Relaxed surfaces of ScZr4N5 (I4/m)

Miller indices refer to the conventional cell with roughly a = 7.3 Å, c = 4.6 Å. A slab's termination, or an adsorbate's site, needn't be the most stable one. Unless it was free, the lattice is the bulk crystal's, which may come from another functional.

A (001) slab (20 N, 4 Sc and 16 Zr atoms), relaxed in RPBE:
40
Lattice="7.2737 0 0 0 7.2737 0 0 0 21.9093" pbc="T T F"
N 5.086 0.725 7.483
N 0.725 2.188 7.483
N 3.637 3.637 7.457
N 6.548 5.086 7.483
N 2.188 6.548 7.483
Sc 0 0 7.598
Zr 2.891 1.456 7.627
Zr 5.817 2.891 7.627
Zr 1.456 4.383 7.627
Zr 4.383 5.817 7.627
N 0 0 9.75
N 2.921 1.477 9.723
N 5.797 2.921 9.723
N 1.477 4.353 9.723
N 4.353 5.797 9.723
Sc 3.637 3.637 9.843
Zr 5.106 0.727 9.873
Zr 0.727 2.168 9.873
Zr 6.547 5.106 9.873
Zr 2.168 6.547 9.873
Zr 2.91 1.469 12.037
Zr 5.805 2.91 12.037
Zr 1.469 4.363 12.037
Zr 4.363 5.805 12.037
Sc 0 0 12.066
N 5.114 0.716 12.186
N 0.716 2.16 12.186
N 3.637 3.637 12.16
N 6.558 5.114 12.186
N 2.16 6.558 12.186
Zr 5.093 0.746 14.282
Zr 0.746 2.18 14.282
Sc 3.637 3.637 14.311
Zr 6.528 5.093 14.282
Zr 2.18 6.528 14.282
N 2.911 1.449 14.427
N 5.825 2.911 14.427
N 1.449 4.362 14.427
N 4.362 5.825 14.427
N 0 0 14.452
